Relaxed point defects in CdZnSn2O6 (R-3)

Each is one defect in a periodic cell, named by the atoms that it adds and removes. Nearby atoms may have rearranged, and its site needn't be the most stable one. Unless it was free, the lattice is the bulk crystal's, which may come from another functional.

Zn in place of one O atom (Cd8O47Sn16Zn9, charge -2), loosely relaxed in r2SCAN:
80
Lattice="-10.7795 0 0 -5.3898 -9.3353 0 -5.3898 -3.1118 9.7061" pbc="T T T"
Zn -13.468 -7.805 0.432
Zn -8.066 -7.687 0.475
Zn -5.356 -3.085 0.474
Zn -10.808 -3.109 0.75
O -14.617 -6.322 1.023
O -3.455 -2.67 1.013
O -14.254 -9.524 1.142
O -6.263 -4.789 1.137
O -8.911 -9.299 1.237
O -6.188 -7.685 1.178
O -11.607 -7.62 1.183
O -9.225 -6.165 1.159
O -11.711 -4.782 1.217
O -8.87 -3.003 1.173
O -11.771 -1.466 1.179
O -6.394 -1.5 1.177
Sn -13.656 -4.544 2.045
Sn -16.087 -9.329 2.079
Sn -10.765 -9.265 2.096
Sn -8.108 -4.694 2.065
Sn -5.374 -6.233 2.471
Sn -8.02 -1.587 2.513
Sn -2.649 -1.44 2.487
Sn -10.872 -6.151 2.552
O -15.392 -7.978 3.447
O -7.327 -6.076 3.362
O -9.711 -4.747 3.444
O -7.329 -3.265 3.438
O -9.783 -1.324 3.446
O -12.331 -9.516 3.475
O -6.911 -9.425 3.481
O -10.215 -7.803 3.515
O -12.625 -5.928 3.547
O -12.755 -3.075 3.475
O -4.41 -1.193 3.476
Cd -5.136 -3.182 4.011
Cd -13.397 -7.817 4.36
Cd -8.166 -7.817 4.365
Cd -10.76 -3.036 4.373
Zn -15.787 -5.657 4.845
Cd -10.796 -9.409 5.33
Cd -16.155 -9.306 5.298
Cd -13.322 -4.567 5.267
Cd -8.082 -4.641 5.252
O -11.736 -11.228 6.134
O -14.571 -2.985 6.146
O -17.078 -11.125 6.207
O -14.113 -9.216 6.212
O -8.745 -9.221 6.189
O -11.87 -7.63 6.209
O -8.973 -6.459 6.213
O -14.481 -6.407 6.249
O -11.382 -4.562 6.188
O -9.184 -2.95 6.182
O -17.206 -7.607 6.287
O -6.084 -4.745 6.291
Sn -18.866 -10.902 7.139
Sn -13.455 -10.907 7.154
Sn -10.754 -6.217 7.16
Sn -16.176 -6.298 7.483
Sn -5.39 -3.147 7.499
Sn -13.427 -7.8 7.591
Sn -8.085 -7.794 7.582
Sn -10.763 -3.093 7.568
O -9.753 -10.957 8.418
O -15.097 -10.92 8.494
O -18.057 -9.467 8.487
O -12.635 -9.478 8.511
O -9.928 -7.619 8.499
O -12.423 -6.235 8.482
O -9.995 -4.756 8.468
O -12.61 -2.97 8.484
O -7.226 -3.017 8.453
O -15.228 -7.715 8.592
O -7.076 -6.322 8.628
O -15.357 -4.746 8.555
Zn -10.72 -9.371 9.207
Zn -13.459 -4.648 9.221
Zn -8.101 -4.647 9.179
Zn -16.178 -9.385 9.259

Zn in place of one O atom (Cd8O47Sn16Zn9, charge +3, atomic moments summing to 0.6 μB), loosely relaxed in r2SCAN:
80
Lattice="-10.7795 0 0 -5.3898 -9.3353 0 -5.3898 -3.1118 9.7061" pbc="T T T"
Zn -5.38 -3.044 0.433
Zn -13.421 -7.836 0.457
Zn -8.14 -7.793 0.463
Zn -10.701 -3.052 0.719
O -6.209 -7.779 1.112
O -14.396 -6.146 1.12
O -6.275 -4.71 1.137
O -8.928 -9.513 1.185
O -11.542 -7.632 1.186
O -11.522 -4.799 1.18
O -8.834 -2.976 1.25
O -3.524 -3.013 1.236
O -6.464 -1.502 1.172
O -14.328 -9.437 1.278
O -9.045 -6.209 1.298
O -11.838 -1.549 1.263
Sn -13.359 -4.638 2.002
Sn -10.779 -9.335 2.086
Sn -5.38 -6.241 2.105
Sn -16.175 -9.355 2.161
Sn -8.054 -4.643 2.172
Sn -10.743 -6.226 2.558
Sn -8.067 -1.547 2.576
Sn -2.71 -1.55 2.569
O -12.333 -9.497 3.495
O -6.966 -9.471 3.532
O -10.14 -7.897 3.494
O -15.511 -7.684 3.471
O -6.943 -5.985 3.497
O -12.59 -5.925 3.453
O -9.636 -4.824 3.536
O -12.897 -3.263 3.515
O -7.377 -3.221 3.54
O -9.848 -1.275 3.537
O -4.477 -1.303 3.485
Cd -13.426 -7.804 4.312
Cd -8.14 -7.769 4.327
Cd -10.799 -3.113 4.389
Cd -5.359 -3.075 4.419
Zn -5.456 -6.331 4.84
Cd -10.785 -9.318 5.305
Cd -16.189 -9.413 5.396
Cd -13.412 -4.664 5.367
Cd -8.127 -4.591 5.405
O -17.121 -11.186 6.222
O -11.689 -11.145 6.228
O -14.146 -9.201 6.187
O -8.743 -9.222 6.197
O -11.914 -7.586 6.165
O -17.174 -7.539 6.214
O -8.994 -6.472 6.178
O -14.575 -6.417 6.155
O -6.017 -4.68 6.201
O -11.412 -4.534 6.214
O -14.592 -2.99 6.224
O -9.226 -2.908 6.229
Sn -10.78 -6.201 7.137
Sn -18.868 -10.887 7.163
Sn -13.481 -10.873 7.159
Sn -13.486 -7.758 7.536
Sn -8.088 -7.764 7.543
Sn -16.178 -6.202 7.499
Sn -10.782 -3.094 7.629
Sn -5.389 -3.108 7.601
O -12.468 -6.219 8.427
O -15.096 -10.905 8.547
O -9.721 -10.914 8.498
O -18.041 -9.409 8.454
O -12.688 -9.425 8.466
O -9.937 -7.612 8.459
O -10.007 -4.789 8.528
O -7.242 -2.993 8.464
O -12.633 -2.928 8.549
O -15.25 -7.65 8.587
O -7.123 -6.27 8.583
O -15.374 -4.71 8.636
Zn -10.788 -9.32 8.744
Zn -16.183 -9.341 9.235
Zn -8.119 -4.626 9.246
Zn -13.417 -4.656 9.267

Sn in place of one O atom (Cd8O47Sn17Zn8, charge +2), loosely relaxed in r2SCAN:
80
Lattice="-10.7795 0 0 -5.3898 -9.3353 0 -5.3898 -3.1118 9.7061" pbc="T T T"
Zn -7.116 -9.086 0.391
Zn -13.437 -7.767 0.49
Sn -8.497 -6.969 0.479
Zn -5.443 -3.09 0.483
Zn -10.753 -3.007 0.481
O -11.427 -7.549 1.138
O -3.463 -2.994 1.147
O -8.908 -9.678 1.157
O -5.998 -7.725 1.247
O -14.52 -6.194 1.179
O -11.584 -4.789 1.166
O -6.187 -4.819 1.16
O -8.883 -2.791 1.168
O -6.384 -1.466 1.203
O -14.259 -9.366 1.317
O -11.727 -1.376 1.261
Sn -10.706 -9.291 2.09
Sn -13.485 -4.658 2.053
Sn -8.138 -4.553 2.066
Sn -16.005 -9.29 2.38
Sn -7.993 -1.482 2.549
Sn -5.391 -6.159 2.564
Sn -10.848 -6.137 2.631
Sn -2.671 -1.576 2.594
O -9.989 -7.795 3.373
O -7.191 -5.933 3.448
O -4.266 -4.74 3.443
O -12.749 -3.242 3.428
O -12.277 -9.384 3.472
O -12.626 -5.967 3.47
O -9.72 -4.749 3.523
O -7.417 -3.187 3.451
O -4.433 -1.238 3.516
O -6.934 -9.511 3.563
O -15.54 -7.756 3.652
O -9.701 -1.246 3.652
Cd -5.398 -3.067 4.302
Cd -13.484 -7.777 4.408
Cd -8.024 -7.749 4.394
Cd -10.793 -3.037 4.428
Cd -10.795 -9.306 5.304
Cd -13.524 -4.655 5.276
Cd -8.098 -4.62 5.289
Cd -16.196 -9.315 5.466
O -11.768 -11.132 6.146
O -6.042 -4.597 6.116
O -14.601 -2.923 6.135
O -17.183 -11.104 6.25
O -14.135 -9.185 6.215
O -8.796 -9.189 6.195
O -11.903 -7.6 6.198
O -14.437 -6.443 6.232
O -9.051 -6.396 6.232
O -11.54 -4.51 6.23
O -9.284 -2.954 6.238
O -17.32 -7.616 6.26
Sn -13.525 -10.886 7.088
Sn -10.849 -6.167 7.147
Sn -18.965 -10.861 7.168
Sn -16.203 -6.203 7.175
Sn -5.403 -3.129 7.437
Sn -13.498 -7.712 7.554
Sn -8.17 -7.741 7.55
Sn -10.884 -3.057 7.602
O -7.317 -3.156 8.26
O -9.863 -10.921 8.439
O -15.219 -10.756 8.431
O -18.25 -9.416 8.533
O -12.708 -9.407 8.505
O -15.33 -7.634 8.54
O -9.97 -7.553 8.508
O -7.044 -6.292 8.543
O -12.469 -6.234 8.521
O -15.433 -4.743 8.494
O -10.137 -4.734 8.523
O -12.71 -2.896 8.567
Zn -8.334 -4.966 9.123
Zn -16.454 -9.17 9.158
Zn -13.523 -4.649 9.227
Zn -10.684 -9.274 9.251

Sn in place of one O atom (Cd8O47Sn17Zn8, charge +4), loosely relaxed in r2SCAN:
80
Lattice="-10.7795 0 0 -5.3898 -9.3353 0 -5.3898 -3.1118 9.7061" pbc="T T T"
Zn -8.179 -7.833 0.43
Zn -5.408 -3.057 0.426
Zn -13.427 -7.859 0.469
Zn -10.692 -3.102 0.831
O -6.239 -7.911 1.05
O -14.411 -6.161 1.145
O -6.281 -4.739 1.148
O -8.938 -9.55 1.175
O -11.555 -7.642 1.184
O -11.535 -4.832 1.186
O -6.466 -1.516 1.183
O -14.318 -9.457 1.296
O -9.066 -6.236 1.287
O -3.587 -3.067 1.294
O -8.823 -2.998 1.26
O -11.851 -1.605 1.254
Sn -5.446 -6.353 1.964
Sn -13.36 -4.659 2.004
Sn -10.783 -9.343 2.083
Sn -16.171 -9.429 2.155
Sn -8.072 -4.677 2.168
Sn -10.76 -6.239 2.567
Sn -8.051 -1.581 2.589
Sn -2.718 -1.577 2.559
O -7.006 -6.089 3.424
O -12.321 -9.534 3.509
O -6.952 -9.516 3.523
O -10.163 -7.903 3.496
O -15.535 -7.683 3.453
O -12.621 -5.945 3.464
O -9.661 -4.82 3.522
O -12.896 -3.285 3.508
O -4.451 -1.261 3.504
O -7.366 -3.274 3.556
O -9.825 -1.287 3.551
Cd -13.41 -7.85 4.305
Cd -8.151 -7.826 4.296
Cd -10.805 -3.092 4.386
Cd -5.342 -2.998 4.403
Sn -5.28 -5.944 4.759
Cd -10.778 -9.294 5.315
Cd -16.207 -9.381 5.402
Cd -13.348 -4.611 5.39
Cd -8.202 -4.568 5.412
O -17.073 -7.375 6.073
O -17.117 -11.181 6.208
O -11.677 -11.12 6.24
O -14.155 -9.16 6.191
O -8.708 -9.206 6.167
O -11.918 -7.571 6.176
O -8.993 -6.474 6.157
O -11.37 -4.524 6.213
O -14.607 -2.983 6.237
O -9.235 -2.867 6.219
O -14.545 -6.345 6.269
O -6.109 -4.686 6.334
Sn -13.48 -10.85 7.146
Sn -10.774 -6.193 7.143
Sn -18.857 -10.877 7.155
Sn -8.091 -7.748 7.512
Sn -13.473 -7.744 7.565
Sn -16.18 -6.197 7.62
Sn -10.774 -3.082 7.633
Sn -5.391 -3.082 7.63
O -17.999 -9.371 8.388
O -9.925 -7.606 8.445
O -15.09 -10.901 8.543
O -9.698 -10.886 8.507
O -12.683 -9.42 8.468
O -12.444 -6.213 8.459
O -9.998 -4.782 8.525
O -7.258 -2.982 8.454
O -12.628 -2.91 8.547
Zn -10.782 -9.302 8.64
O -15.238 -7.669 8.622
O -7.155 -6.302 8.61
O -15.368 -4.67 8.675
Zn -16.179 -9.363 9.249
Zn -8.121 -4.616 9.228
Zn -13.414 -4.639 9.273

Sn in place of one O atom (Cd8O47Sn17Zn8, charge +6), loosely relaxed in r2SCAN:
80
Lattice="-10.7795 0 0 -5.3898 -9.3353 0 -5.3898 -3.1118 9.7061" pbc="T T T"
Zn -13.393 -7.823 0.445
Zn -5.386 -3.006 0.419
Zn -8.204 -7.81 0.454
Zn -10.67 -3.086 0.891
O -6.246 -7.918 1.047
O -14.386 -6.109 1.12
O -8.926 -9.533 1.184
O -11.527 -7.613 1.178
O -11.488 -4.82 1.156
O -6.26 -4.663 1.184
O -8.805 -2.95 1.246
O -6.471 -1.487 1.176
O -14.319 -9.382 1.324
O -3.564 -3.029 1.279
O -11.859 -1.612 1.257
O -8.994 -6.221 1.352
Sn -5.435 -6.33 1.847
Sn -13.31 -4.615 1.952
Sn -16.181 -9.441 2.109
Sn -10.779 -9.322 2.075
Sn -8.056 -4.616 2.174
Sn -10.738 -6.213 2.56
Sn -8.052 -1.537 2.585
Sn -2.714 -1.548 2.58
O -12.615 -5.887 3.441
O -12.304 -9.532 3.521
O -6.913 -9.446 3.525
O -10.2 -7.88 3.506
O -15.419 -7.444 3.455
O -6.859 -6.026 3.458
O -9.63 -4.805 3.527
O -12.919 -3.269 3.511
O -9.844 -1.271 3.527
O -4.441 -1.227 3.513
O -7.375 -3.236 3.57
Cd -8.226 -7.864 4.31
Cd -13.322 -7.81 4.296
Cd -10.815 -3.117 4.369
Cd -5.44 -2.866 4.471
Sn -5.492 -6.344 4.913
Cd -10.792 -9.276 5.324
Cd -16.146 -9.545 5.418
Cd -13.341 -4.611 5.4
Cd -8.241 -4.553 5.438
O -14.622 -6.347 6.148
O -6.058 -4.788 6.127
O -17.165 -11.247 6.197
O -14.136 -9.166 6.188
O -8.747 -9.234 6.196
O -17.101 -7.598 6.237
O -11.929 -7.569 6.172
O -8.961 -6.506 6.153
O -11.354 -4.543 6.194
O -14.651 -3.014 6.208
O -9.264 -2.84 6.207
O -11.68 -11.099 6.287
Sn -10.766 -6.202 7.13
Sn -18.879 -10.905 7.152
Sn -13.495 -10.866 7.17
Sn -13.461 -7.774 7.567
Sn -8.112 -7.79 7.555
Sn -10.79 -3.102 7.635
Sn -5.389 -3.077 7.639
Sn -16.177 -6.206 7.681
O -18.035 -9.419 8.435
O -9.951 -7.611 8.45
O -12.474 -6.211 8.413
O -7.261 -3.062 8.4
O -9.704 -10.903 8.512
O -12.688 -9.444 8.497
Zn -10.784 -9.321 8.535
O -10.014 -4.798 8.526
O -12.643 -2.929 8.542
O -15.097 -10.916 8.554
O -15.212 -7.683 8.614
O -7.171 -6.299 8.594
O -15.368 -4.659 8.657
Zn -16.195 -9.377 9.225
Zn -13.39 -4.652 9.265
Zn -8.148 -4.634 9.252

Sn in place of one O atom (Cd8O47Sn17Zn8, charge -2), loosely relaxed in r2SCAN:
80
Lattice="-10.7795 0 0 -5.3898 -9.3353 0 -5.3898 -3.1118 9.7061" pbc="T T T"
Zn -13.532 -7.755 0.513
Zn -8.142 -7.762 0.482
Zn -10.876 -3.189 0.534
Zn -5.412 -3.164 0.597
O -14.339 -9.509 1.106
O -6.256 -7.741 1.146
O -14.657 -6.26 1.073
O -9.277 -6.198 1.1
O -6.389 -4.833 1.112
O -8.944 -3.001 1.086
O -3.503 -2.867 1.098
O -11.857 -1.512 1.1
O -8.959 -9.426 1.192
O -11.635 -7.712 1.165
O -11.773 -4.849 1.189
O -6.418 -1.546 1.256
Sn -16.194 -9.388 2.046
Sn -8.213 -4.682 2.04
Sn -10.784 -9.302 2.123
Sn -13.597 -4.651 2.167
Sn -8.16 -1.55 2.427
Sn -5.54 -6.337 2.472
Sn -10.875 -6.224 2.498
Sn -2.699 -1.546 2.501
O -7.47 -6.131 3.308
O -6.971 -9.48 3.448
O -15.465 -8.025 3.392
O -9.791 -4.816 3.413
O -12.649 -3.119 3.391
O -9.893 -1.328 3.413
O -12.382 -9.596 3.525
O -10.197 -7.834 3.495
O -12.577 -6.083 3.495
O -7.734 -3.221 3.454
O -9.739 -10.388 3.551
Cd -5.81 -2.501 4.242
Sn -4.666 -4.734 4.269
Cd -8.148 -7.884 4.387
Cd -13.509 -7.801 4.442
Cd -10.717 -3.096 4.394
Cd -8.059 -4.74 5.234
Cd -16.137 -9.341 5.263
Cd -10.708 -9.182 5.402
Cd -13.198 -4.711 5.508
O -17.208 -7.654 6.245
O -8.956 -6.517 6.24
O -11.25 -4.596 6.238
O -9.106 -2.974 6.21
O -17.019 -11.147 6.255
O -11.624 -11.039 6.291
O -14.108 -9.253 6.256
O -8.677 -9.258 6.254
O -11.847 -7.602 6.314
O -14.498 -2.982 6.344
O -14.313 -6.546 6.395
O -6.18 -4.62 6.416
Sn -18.799 -10.924 7.229
Sn -13.426 -10.905 7.195
Sn -16.117 -6.264 7.256
Sn -10.687 -6.242 7.272
Sn -8.012 -7.809 7.611
Sn -10.686 -3.118 7.606
Sn -5.342 -3.124 7.603
Sn -13.429 -7.813 7.71
O -15.063 -10.932 8.528
O -18.02 -9.485 8.532
O -9.85 -7.663 8.533
O -15.34 -4.789 8.534
O -9.903 -4.763 8.519
O -12.524 -3.028 8.516
O -7.198 -2.968 8.51
O -9.689 -10.947 8.554
O -12.635 -9.48 8.563
O -15.306 -7.685 8.595
O -6.988 -6.325 8.579
O -12.343 -6.249 8.58
Zn -16.157 -9.374 9.235
Zn -10.712 -9.362 9.235
Zn -13.464 -4.682 9.168
Zn -8.03 -4.687 9.23

Sn in place of one O atom (Cd8O47Sn17Zn8, charge +3, atomic moments summing to 0.8 μB), loosely relaxed in r2SCAN:
80
Lattice="-10.7795 0 0 -5.3898 -9.3353 0 -5.3898 -3.1118 9.7061" pbc="T T T"
Zn -6.859 -9.289 0.252
Zn -13.476 -7.756 0.476
Zn -10.727 -3.072 0.477
Zn -5.477 -3.063 0.454
Sn -8.466 -7.112 0.598
O -11.474 -7.542 1.135
O -14.595 -6.16 1.133
O -3.471 -2.859 1.121
O -8.788 -9.268 1.181
O -6.278 -7.712 1.239
O -11.614 -4.804 1.159
O -6.27 -4.778 1.164
O -8.862 -2.868 1.195
O -6.403 -1.436 1.204
O -14.326 -9.358 1.307
O -11.675 -1.44 1.324
Sn -13.519 -4.596 2.014
Sn -10.734 -9.25 2.081
Sn -8.088 -4.527 2.155
Sn -16.033 -9.267 2.427
Sn -5.404 -6.12 2.533
Sn -10.925 -6.146 2.633
Sn -8.019 -1.453 2.55
Sn -2.645 -1.518 2.578
O -10.034 -7.767 3.399
O -9.719 -4.762 3.418
O -4.297 -4.682 3.387
O -12.761 -3.213 3.405
O -4.424 -1.192 3.431
O -12.298 -9.36 3.471
O -12.703 -5.951 3.45
O -7.196 -5.918 3.451
O -7.433 -3.14 3.514
O -6.939 -9.484 3.599
O -15.546 -7.704 3.605
O -9.712 -1.228 3.675
Cd -5.377 -3.01 4.275
Cd -8.055 -7.731 4.406
Cd -10.795 -3.05 4.423
Cd -13.502 -7.776 4.455
Cd -10.795 -9.305 5.296
Cd -13.529 -4.669 5.262
Cd -8.074 -4.611 5.348
Cd -16.188 -9.321 5.492
O -11.756 -11.134 6.142
O -5.989 -4.628 6.08
O -14.572 -2.909 6.092
O -8.798 -9.202 6.195
O -17.312 -7.622 6.248
O -11.903 -7.643 6.247
O -9.04 -6.395 6.24
O -11.527 -4.52 6.219
O -9.285 -2.956 6.24
O -17.148 -11.105 6.281
O -14.14 -9.197 6.265
O -14.398 -6.468 6.268
Sn -13.513 -10.904 7.1
Sn -10.85 -6.179 7.142
Sn -18.944 -10.869 7.166
Sn -16.18 -6.23 7.172
Sn -5.37 -3.151 7.377
Sn -8.155 -7.765 7.546
Sn -13.484 -7.758 7.622
Sn -10.868 -3.069 7.618
O -7.317 -3.233 8.188
O -9.857 -10.959 8.441
O -18.238 -9.436 8.538
O -9.958 -7.552 8.517
O -7.016 -6.329 8.542
O -12.456 -6.246 8.544
O -15.433 -4.75 8.5
O -10.14 -4.743 8.539
O -15.128 -10.831 8.552
O -12.702 -9.515 8.582
O -15.321 -7.652 8.577
O -12.708 -2.912 8.566
Zn -8.324 -5.015 9.017
Zn -10.689 -9.288 9.17
Zn -16.429 -9.206 9.163
Zn -13.524 -4.651 9.194

Sn in place of one O atom (Cd8O47Sn17Zn8, charge +5, atomic moments summing to 0.7 μB), loosely relaxed in r2SCAN:
80
Lattice="-10.7795 0 0 -5.3898 -9.3353 0 -5.3898 -3.1118 9.7061" pbc="T T T"
Zn -8.188 -7.823 0.443
Zn -5.392 -3.031 0.418
Zn -13.416 -7.845 0.455
Zn -10.681 -3.088 0.884
O -6.241 -7.912 1.052
O -14.398 -6.134 1.133
O -8.934 -9.539 1.18
O -11.545 -7.627 1.177
O -11.511 -4.822 1.172
O -6.269 -4.7 1.167
O -6.471 -1.503 1.176
O -14.321 -9.419 1.317
O -9.028 -6.231 1.321
O -8.812 -2.975 1.256
O -3.563 -3.039 1.269
O -11.852 -1.6 1.261
Sn -5.439 -6.34 1.91
Sn -13.336 -4.632 1.976
Sn -16.176 -9.425 2.145
Sn -10.783 -9.333 2.077
Sn -8.062 -4.649 2.172
Sn -10.751 -6.228 2.561
Sn -8.052 -1.559 2.591
Sn -2.718 -1.558 2.571
O -6.94 -6.068 3.445
O -12.621 -5.918 3.449
O -12.311 -9.535 3.515
O -6.937 -9.482 3.528
O -10.182 -7.893 3.499
O -15.49 -7.587 3.462
O -9.648 -4.811 3.523
O -12.909 -3.274 3.507
O -9.834 -1.278 3.545
O -4.452 -1.253 3.503
O -7.369 -3.258 3.564
Cd -13.362 -7.833 4.301
Cd -8.186 -7.834 4.298
Cd -10.812 -3.102 4.381
Cd -5.39 -2.945 4.445
Sn -5.377 -6.132 4.833
Cd -10.781 -9.29 5.317
Cd -16.182 -9.454 5.415
Cd -13.351 -4.612 5.385
Cd -8.225 -4.558 5.429
O -17.084 -7.465 6.135
O -8.982 -6.487 6.15
O -17.14 -11.211 6.205
O -14.145 -9.165 6.189
O -8.723 -9.219 6.176
O -11.922 -7.575 6.172
O -14.578 -6.345 6.218
O -6.084 -4.727 6.246
O -11.37 -4.532 6.203
O -14.626 -2.998 6.223
O -9.252 -2.854 6.214
O -11.678 -11.114 6.261
Sn -10.773 -6.197 7.132
Sn -18.868 -10.89 7.152
Sn -13.486 -10.86 7.157
Sn -8.097 -7.765 7.522
Sn -13.466 -7.763 7.563
Sn -10.784 -3.092 7.635
Sn -5.389 -3.083 7.634
Sn -16.177 -6.203 7.657
O -18.015 -9.391 8.405
O -9.934 -7.608 8.442
O -12.46 -6.217 8.435
O -7.259 -3.025 8.425
O -15.091 -10.911 8.549
O -9.7 -10.896 8.509
O -12.683 -9.435 8.483
O -10.008 -4.791 8.524
O -12.638 -2.919 8.546
Zn -10.779 -9.31 8.588
O -15.225 -7.685 8.613
O -7.164 -6.301 8.598
O -15.366 -4.665 8.669
Zn -16.189 -9.374 9.235
Zn -8.135 -4.63 9.245
Zn -13.399 -4.649 9.269

Sn in place of one Cd atom (Cd7O48Sn17Zn8, charge +2), relaxed in r2SCAN:
80
Lattice="-10.7795 0 0 -5.3898 -9.3353 0 -5.3898 -3.1118 9.7061" pbc="T T T"
Zn -13.477 -7.764 0.477
Zn -8.103 -7.786 0.477
Zn -10.764 -3.122 0.477
Zn -5.392 -3.111 0.487
O -14.322 -9.477 1.228
O -8.907 -9.472 1.239
O -11.579 -7.673 1.163
O -6.193 -7.664 1.23
O -14.531 -6.223 1.238
O -9.122 -6.19 1.168
O -11.637 -4.805 1.166
O -6.238 -4.83 1.183
O -8.905 -2.978 1.242
O -3.481 -2.989 1.184
O -11.829 -1.53 1.225
O -6.455 -1.517 1.181
Sn -16.171 -9.336 2.053
Sn -10.787 -9.337 2.106
Sn -13.475 -4.66 2.107
Sn -8.078 -4.671 2.109
Sn -10.779 -6.222 2.487
Sn -5.388 -6.221 2.555
Sn -8.083 -1.557 2.555
Sn -2.698 -1.556 2.554
O -12.383 -9.484 3.495
O -10.162 -7.88 3.476
O -7.149 -5.977 3.499
O -12.524 -5.928 3.477
O -9.652 -4.858 3.478
O -4.278 -4.822 3.495
O -12.805 -3.201 3.496
O -7.424 -3.216 3.494
O -4.465 -1.293 3.494
O -6.911 -9.481 3.608
O -15.535 -7.943 3.608
O -9.892 -1.242 3.608
Cd -13.396 -7.722 4.356
Cd -8.171 -7.738 4.353
Cd -10.772 -3.206 4.355
Cd -5.388 -3.111 4.381
Sn -16.17 -9.334 5.171
Cd -10.783 -9.355 5.325
Cd -13.494 -4.653 5.327
Cd -8.066 -4.656 5.327
O -11.731 -11.152 6.219
O -17.015 -10.945 6.16
O -14.353 -9.261 6.161
O -8.744 -9.218 6.202
O -17.143 -7.795 6.16
O -11.909 -7.647 6.222
O -14.393 -6.489 6.204
O -8.983 -6.486 6.22
O -6.036 -4.581 6.22
O -11.452 -4.533 6.223
O -9.206 -2.959 6.202
O -14.575 -2.934 6.219
Sn -18.865 -10.868 7.168
Sn -13.494 -10.9 7.169
Sn -16.151 -6.231 7.17
Sn -10.781 -6.222 7.168
Sn -13.485 -7.752 7.596
Sn -8.103 -7.797 7.593
Sn -10.753 -3.114 7.595
Sn -5.39 -3.11 7.6
O -12.709 -9.441 8.445
O -7.027 -6.281 8.444
O -12.604 -2.94 8.445
O -15.119 -10.927 8.516
O -9.734 -10.912 8.527
O -18.076 -9.444 8.511
O -15.317 -7.628 8.515
O -9.942 -7.636 8.507
O -12.424 -6.242 8.51
O -15.362 -4.78 8.526
O -9.976 -4.787 8.508
O -7.24 -2.971 8.526
Zn -16.176 -9.337 9.213
Zn -10.801 -9.323 9.216
Zn -13.453 -4.653 9.216
Zn -8.084 -4.689 9.214

Sn in place of one Zn atom (Cd8O48Sn17Zn7, charge +2), relaxed in r2SCAN:
80
Lattice="-10.7795 0 0 -5.3898 -9.3353 0 -5.3898 -3.1118 9.7061" pbc="T T T"
Zn -13.568 -7.833 0.498
Zn -7.996 -7.836 0.495
Zn -5.393 -3.113 0.471
Zn -10.785 -3.006 0.495
O -14.347 -9.515 1.175
O -8.945 -9.471 1.172
O -6.151 -7.668 1.176
O -11.568 -7.6 1.162
O -14.512 -6.194 1.172
O -9.199 -6.218 1.162
O -11.579 -4.856 1.163
O -6.25 -4.822 1.161
O -8.892 -3.011 1.173
O -3.485 -3.002 1.162
O -11.851 -1.491 1.174
O -6.444 -1.516 1.16
Sn -10.773 -9.352 2.095
Sn -16.172 -9.337 2.129
Sn -13.496 -4.668 2.096
Sn -8.078 -4.653 2.094
Sn -5.396 -6.217 2.516
Sn -8.079 -1.556 2.517
Sn -2.701 -1.563 2.517
Sn -10.78 -6.224 2.7
O -12.369 -9.45 3.432
O -7.193 -5.984 3.433
O -12.782 -3.235 3.433
O -6.985 -9.501 3.484
O -15.517 -7.872 3.483
O -10.093 -7.914 3.485
O -12.588 -5.974 3.485
O -9.66 -4.783 3.486
O -4.293 -4.814 3.47
O -7.413 -3.211 3.469
O -9.842 -1.297 3.484
O -4.468 -1.31 3.47
Cd -13.503 -7.805 4.39
Cd -8.051 -7.791 4.39
Cd -10.788 -3.076 4.389
Cd -5.391 -3.113 4.388
Cd -16.172 -9.335 5.313
Cd -10.762 -9.345 5.309
Cd -13.496 -4.679 5.311
Cd -8.088 -4.645 5.311
O -17.099 -11.139 6.228
O -11.684 -11.137 6.232
O -14.147 -9.238 6.231
O -17.269 -7.63 6.229
O -11.875 -7.635 6.194
O -9.013 -6.466 6.192
O -11.456 -4.573 6.193
O -6.075 -4.549 6.233
O -14.585 -2.984 6.231
O -8.739 -9.234 6.252
O -14.409 -6.488 6.252
O -9.197 -2.95 6.251
Sn -18.874 -10.91 7.163
Sn -13.455 -10.89 7.162
Sn -16.183 -6.206 7.162
Sn -10.781 -6.224 7.161
Sn -13.44 -7.784 7.567
Sn -8.1 -7.746 7.566
Sn -10.803 -3.139 7.566
Sn -5.39 -3.111 7.61
O -15.185 -10.884 8.514
O -9.708 -10.918 8.528
O -12.704 -9.457 8.53
O -18.003 -9.412 8.513
O -15.322 -7.707 8.515
O -9.925 -7.63 8.502
O -12.426 -6.261 8.502
O -7.017 -6.272 8.531
O -15.382 -4.804 8.526
O -9.99 -4.778 8.501
O -12.62 -2.94 8.53
O -7.252 -2.947 8.527
Zn -10.782 -9.323 9.207
Zn -13.464 -4.671 9.207
Zn -8.096 -4.676 9.207
Sn -16.171 -9.336 9.405
